Relaxed structures: I41/amd Sn(110) on P6/mmm YSi2(10-11)

7 cells of Sn(110) on 4 of YSi2(10-11), with [1-10] along [1-10-1]; the film is strained by −1.8% and −4.3% in the plane and +2.6% along its normal. The learned potential PET-MAD placed the film on the substrate, for up to three pairs of terminations. DFT then relaxed up to 6 Å on each side of the interface, with the rest of the substrate held and the rest of the film rigid, and the same atoms of each slab alone.

The interface (Si40Sn42Y20), relaxed in r2SCAN+rVV10:
102
Lattice="6.1 5.311 0 -4.0667 10.622 0 0 0 38.4" pbc="T T F"
Si 2.034 3.542 6.997
Si 0 8.853 6.997
Si 4.067 8.853 6.997
Si 2.034 14.164 6.997
Y -0.006 1.392 7.707
Y -2.04 6.703 7.707
Y 2.027 6.703 7.707
Y -0.006 12.014 7.707
Si 0.002 4.451 7.816
Si 4.068 4.451 7.816
Si -2.032 9.762 7.816
Si 2.035 9.762 7.816
Si 0.001 5.806 9.771
Si 4.067 5.806 9.771
Si -2.033 11.117 9.771
Si 2.034 11.117 9.771
Y 2.036 3.59 10.183
Y 0.003 8.901 10.183
Y 4.069 8.901 10.183
Y 2.036 14.212 10.183
Si 0.003 1.317 10.619
Si -2.03 6.628 10.619
Si 2.037 6.628 10.619
Si 0.003 11.939 10.619
Si 0 2.906 12.356
Si -2.033 8.217 12.356
Si 2.033 8.217 12.356
Si 0 13.528 12.356
Y 0 5.951 12.796
Y 4.067 5.951 12.796
Y -2.033 11.262 12.796
Y 2.033 11.262 12.796
Si 2.033 3.685 13.235
Si 0 8.996 13.235
Si 4.067 8.996 13.235
Si 2.033 14.307 13.235
Si 2.023 5.199 15.003
Si 0.015 10.54 14.987
Si 4.092 10.537 14.991
Si 2.035 15.831 15.007
Y 2.031 8.238 15.344
Y -0.005 2.928 15.386
Y -2.004 8.237 15.389
Y 0.016 13.547 15.406
Si 4.071 5.964 15.84
Si 2.062 11.307 15.846
Si 0.023 5.988 15.883
Si -2.028 11.295 15.856
Si 2.06 2.196 17.644
Si 4.063 7.502 17.595
Si 0.06 7.492 17.701
Si 2.107 12.755 17.713
Y -0.001 10.555 17.912
Y -1.958 5.216 17.961
Y 2.124 5.239 17.989
Y 2.064 15.839 18.017
Si 2.086 8.422 18.547
Si 0.001 2.876 18.6
Si -1.955 8.35 18.702
Si 0.118 13.625 18.67
Sn -1.519 12.547 20.625
Sn 4.421 5.821 20.687
Sn 0.611 4.429 20.756
Sn -1.805 6.442 20.916
Sn 2.35 14.164 20.891
Sn 0.344 10.132 20.985
Sn 2.43 7.924 21.121
Sn -0.475 2.388 22.72
Sn 3.585 3.882 22.817
Sn -0.645 8.238 22.945
Sn 1.397 12.09 22.928
Sn -2.585 10.666 22.978
Sn 3.485 9.86 23.101
Sn 1.471 6.055 23.199
Sn 1.442 3.051 25.062
Sn 3.576 6.874 25.109
Sn -2.659 7.645 25.1
Sn 1.434 9.129 25.119
Sn -0.575 11.4 25.141
Sn 1.448 15.229 25.089
Sn -0.617 5.338 25.2
Sn 0.438 1.17 27.204
Sn 2.471 4.964 27.204
Sn 0.438 7.24 27.204
Sn 4.504 8.758 27.204
Sn -1.596 9.516 27.204
Sn 2.471 11.034 27.204
Sn 0.438 13.31 27.204
Sn 0.449 4.193 29.376
Sn 4.515 5.711 29.376
Sn -1.585 6.469 29.376
Sn 2.482 7.987 29.376
Sn 0.448 10.263 29.376
Sn -1.585 12.539 29.376
Sn 2.482 14.057 29.376
Sn -0.567 2.299 31.439
Sn 3.5 3.816 31.439
Sn 1.467 6.092 31.439
Sn -0.567 8.368 31.439
Sn 3.5 9.886 31.439
Sn -2.6 10.645 31.439
Sn 1.467 12.162 31.439

The strained slab of I41/amd Sn(110) alone (Sn42), relaxed in r2SCAN+rVV10:
42
Lattice="6.1 5.311 0 -4.0667 10.622 0 0 0 24" pbc="T T F"
Sn 2.072 2.12 6.721
Sn 0.039 4.395 6.722
Sn 4.106 5.913 6.723
Sn -1.996 6.672 6.722
Sn 2.065 8.186 6.723
Sn 0.038 10.466 6.72
Sn 2.068 14.256 6.72
Sn -0.445 2.127 8.723
Sn 3.621 3.644 8.724
Sn 1.587 5.918 8.724
Sn -0.446 8.195 8.723
Sn 3.62 9.712 8.722
Sn -2.479 10.472 8.72
Sn 1.586 11.989 8.723
Sn 1.253 3.295 10.985
Sn 5.32 4.812 10.984
Sn -0.781 5.571 10.983
Sn 3.287 7.089 10.985
Sn -2.815 7.847 10.985
Sn 1.253 9.365 10.985
Sn -0.781 11.641 10.984
Sn 0.596 1.146 13.038
Sn 2.63 4.94 13.038
Sn 0.596 7.216 13.038
Sn 4.663 8.733 13.038
Sn -1.437 9.492 13.038
Sn 2.63 11.009 13.038
Sn 0.596 13.286 13.038
Sn 0.607 4.169 15.21
Sn 4.674 5.686 15.21
Sn -1.426 6.445 15.21
Sn 2.64 7.963 15.21
Sn 0.607 10.239 15.21
Sn -1.426 12.515 15.21
Sn 2.64 14.032 15.21
Sn -0.408 2.275 17.273
Sn 3.659 3.792 17.273
Sn 1.625 6.068 17.273
Sn -0.408 8.344 17.273
Sn 3.659 9.862 17.273
Sn -2.441 10.62 17.273
Sn 1.625 12.138 17.273
